Relaxed structures: Re(0001) on Pb-ended PbTiO3(100) (tetragonal perovskite structure)

The metal film is strained to fit the substrate, and the learned potential PET-MAD placed it. DFT then relaxed the substrate's upper half and the film's two nearest planes, with the rest of the film rigid.

The substrate's slab alone (36 O, 12 Pb and 12 Ti atoms), relaxed in r2SCAN+rVV10:
60
Lattice="3.8744 4.215 0 -7.7487 8.43 0 0 0 30.2816" pbc="T T F"
O 0 1.622 5.5
O -3.875 5.837 5.5
O 0 5.837 5.5
O -3.875 10.052 5.5
O -1.938 3.693 5.649
O 1.937 3.693 5.649
O -5.812 7.908 5.649
O -1.938 7.908 5.649
Ti -1.937 6.157 5.698
Ti 1.937 6.157 5.698
Ti -5.812 10.372 5.698
Ti -1.937 10.372 5.698
Pb 0 4.158 7.38
Pb -3.874 8.373 7.38
Pb 0 8.373 7.38
Pb -3.874 12.588 7.38
O -1.937 5.849 7.504
O 1.937 5.849 7.504
O -5.812 10.064 7.504
O -1.938 10.064 7.504
O 0 1.606 9.474
O -1.937 3.73 9.474
O 1.937 3.73 9.474
O -3.874 5.821 9.474
O 0 5.821 9.474
Ti -1.937 6.181 9.474
Ti 1.937 6.181 9.474
O -5.812 7.945 9.474
O -1.937 7.945 9.474
O -3.874 10.036 9.474
Ti -5.812 10.396 9.474
Ti -1.937 10.396 9.474
Pb -0.006 4.232 11.33
Pb -3.883 8.453 11.337
Pb -0.002 0.03 11.351
Pb -3.88 4.249 11.36
O -1.931 5.819 11.385
O 1.934 5.827 11.389
O -5.811 10.034 11.38
O -1.937 10.043 11.383
O -0.007 5.666 13.318
O -3.867 9.899 13.307
O -0.003 1.711 13.392
O -2.095 3.744 13.403
O 2.117 3.751 13.377
O -3.879 5.916 13.365
Ti -1.925 6.196 13.384
Ti 1.909 6.186 13.385
O -5.95 7.984 13.388
O -1.777 7.967 13.384
Ti -5.802 10.399 13.403
Ti -1.96 10.422 13.378
Pb -0.073 0.17 15.169
Pb -3.909 4.42 15.18
Pb -0.046 4.4 15.238
O -1.898 5.818 15.218
O 1.869 5.771 15.22
Pb -3.886 8.633 15.24
O -1.982 10.028 15.217
O -5.726 10.059 15.227

The substrate's slab alone (36 O, 12 Pb and 12 Ti atoms), relaxed in r2SCAN+rVV10:
60
Lattice="3.8744 4.215 0 -7.7487 8.43 0 0 0 30.2816" pbc="T T F"
O 0 1.622 5.5
O -3.875 5.837 5.5
O 0 5.837 5.5
O -3.875 10.052 5.5
O -1.938 3.693 5.649
O 1.937 3.693 5.649
O -5.812 7.908 5.649
O -1.938 7.908 5.649
Ti -1.937 6.157 5.698
Ti 1.937 6.157 5.698
Ti -5.812 10.372 5.698
Ti -1.937 10.372 5.698
Pb 0 4.158 7.38
Pb -3.874 8.373 7.38
Pb 0 8.373 7.38
Pb -3.874 12.588 7.38
O -1.937 5.849 7.504
O 1.937 5.849 7.504
O -5.812 10.064 7.504
O -1.938 10.064 7.504
O 0 1.606 9.474
O -1.937 3.73 9.474
O 1.937 3.73 9.474
O -3.874 5.821 9.474
O 0 5.821 9.474
Ti -1.937 6.181 9.474
Ti 1.937 6.181 9.474
O -5.812 7.945 9.474
O -1.937 7.945 9.474
O -3.874 10.036 9.474
Ti -5.812 10.396 9.474
Ti -1.937 10.396 9.474
Pb 0 0.032 11.336
Pb -3.875 4.247 11.336
Pb 0 4.247 11.336
Pb -3.875 8.462 11.336
O -1.937 5.822 11.375
O 1.937 5.822 11.375
O -5.812 10.037 11.375
O -1.937 10.037 11.375
O 0 1.581 13.326
O -3.874 5.796 13.326
O 0 5.796 13.326
O -3.874 10.011 13.326
O -1.937 3.755 13.375
O 1.938 3.755 13.375
Ti -1.937 6.193 13.375
Ti 1.938 6.193 13.375
O -5.811 7.97 13.375
O -1.937 7.97 13.375
Ti -5.811 10.408 13.375
Ti -1.937 10.408 13.375
Pb 0 0.195 15.19
Pb -3.875 4.41 15.19
Pb 0 4.41 15.19
O -1.937 5.805 15.208
O 1.938 5.805 15.208
Pb -3.875 8.625 15.19
O -5.811 10.02 15.208
O -1.937 10.02 15.208

The strained film alone (40 Re atoms), relaxed in r2SCAN+rVV10:
40
Lattice="3.8744 4.215 0 -7.7487 8.43 0 0 0 30.2816" pbc="T T F"
Re 0.026 2.359 17.575
Re 1.963 4.466 17.575
Re -0.749 4.888 17.575
Re -3.461 5.309 17.575
Re 1.188 6.995 17.575
Re -1.524 7.417 17.575
Re -4.236 7.838 17.575
Re -6.948 8.26 17.575
Re -2.299 9.946 17.575
Re -5.011 10.367 17.575
Re -0.391 0.808 19.672
Re 1.547 2.915 19.672
Re -1.166 3.337 19.672
Re 0.772 5.444 19.672
Re -1.94 5.866 19.672
Re -4.652 6.287 19.672
Re -0.003 7.973 19.672
Re -2.715 8.395 19.672
Re -5.427 8.816 19.672
Re -3.49 10.924 19.672
Re 0.04 2.338 21.963
Re 1.977 4.445 21.963
Re -0.735 4.867 21.963
Re -3.447 5.288 21.963
Re 1.203 6.974 21.963
Re -1.509 7.396 21.963
Re -4.222 7.817 21.963
Re -6.934 8.239 21.963
Re -2.284 9.925 21.963
Re -4.996 10.346 21.963
Re -0.347 0.792 24.188
Re 1.59 2.9 24.188
Re -1.122 3.321 24.188
Re 0.815 5.429 24.188
Re -1.897 5.85 24.188
Re -4.609 6.272 24.188
Re 0.04 7.958 24.188
Re -2.672 8.379 24.188
Re -5.384 8.801 24.188
Re -3.447 10.908 24.188
